Relaxed surfaces of CsB3O5 (P212121)

Miller indices refer to the conventional cell with roughly a = 6.7 Å, b = 8.6 Å, c = 8.8 Å. A slab's termination, or an adsorbate's site, needn't be the most stable one. Unless it was free, the lattice is the bulk crystal's, which may come from another functional.

A (100) slab (24 B, 8 Cs and 40 O atoms), relaxed in r2SCAN:
72
Lattice="8.7228 0 0 0 8.6104 0 0 0 28.8174" pbc="T T F"
O 6.388 7.913 8.283
Cs 3.497 7.359 8.418
O 6.063 5.568 8.521
B 6.901 6.745 8.455
O 8.278 6.471 8.683
B 6.528 4.382 8.968
B 0.042 5.257 9.098
O 5.696 3.317 9.211
O 7.864 4.192 9.262
O 1.359 5.118 9.316
B 4.335 3.258 9.471
O 3.583 4.36 9.629
O 3.827 1.988 9.653
Cs 7.734 1.128 9.984
B 2.54 1.853 10.181
B 2.206 4.32 10.198
O 1.75 2.938 10.362
O 2.098 0.591 10.454
O 2.249 4.96 11.523
B 2.189 0.057 11.827
B 1.801 6.223 11.77
O 2.663 7.278 11.751
Cs 5.339 5.665 11.961
O 0.475 6.399 12.14
O 0.862 0.118 12.477
B 0.014 7.668 12.502
O 3.066 0.936 12.6
O 7.418 7.762 12.78
B 4.388 1.026 12.87
O 5.212 8.563 12.951
O 4.875 2.304 13.16
Cs 1.047 3.052 13.537
B 6.546 0.002 13.587
B 6.181 2.46 13.609
O 7.016 1.389 13.706
O 6.631 3.721 13.878
O 6.453 8.026 14.939
O 6.068 5.694 15.111
B 6.539 4.307 15.23
B 6.903 6.765 15.208
Cs 3.314 7.358 15.28
O 8.209 6.609 15.658
O 7.872 4.258 15.866
B 8.696 5.331 15.948
O 5.666 3.457 16.037
O 1.295 5.241 16.218
B 4.347 3.363 16.315
O 3.5 4.423 16.34
O 3.886 2.093 16.678
Cs 7.745 1.359 16.857
B 2.56 1.918 17.047
B 2.173 4.362 16.99
O 1.698 2.973 17.066
O 2.112 0.655 17.294
O 2.263 4.896 18.364
O 2.611 7.244 18.455
B 2.155 0.014 18.62
B 1.821 6.158 18.636
Cs 5.35 5.434 18.833
O 0.779 0.055 19.189
O 0.534 6.294 19.165
B 0.026 7.563 19.346
O 3.002 0.813 19.502
O 7.389 7.622 19.606
O 5.22 8.498 19.555
B 4.319 0.952 19.719
B 6.556 0.076 19.849
O 4.806 2.166 20.134
O 7.021 1.262 20.297
B 6.183 2.439 20.363
Cs 0.865 3.054 20.4
O 6.697 3.608 20.535
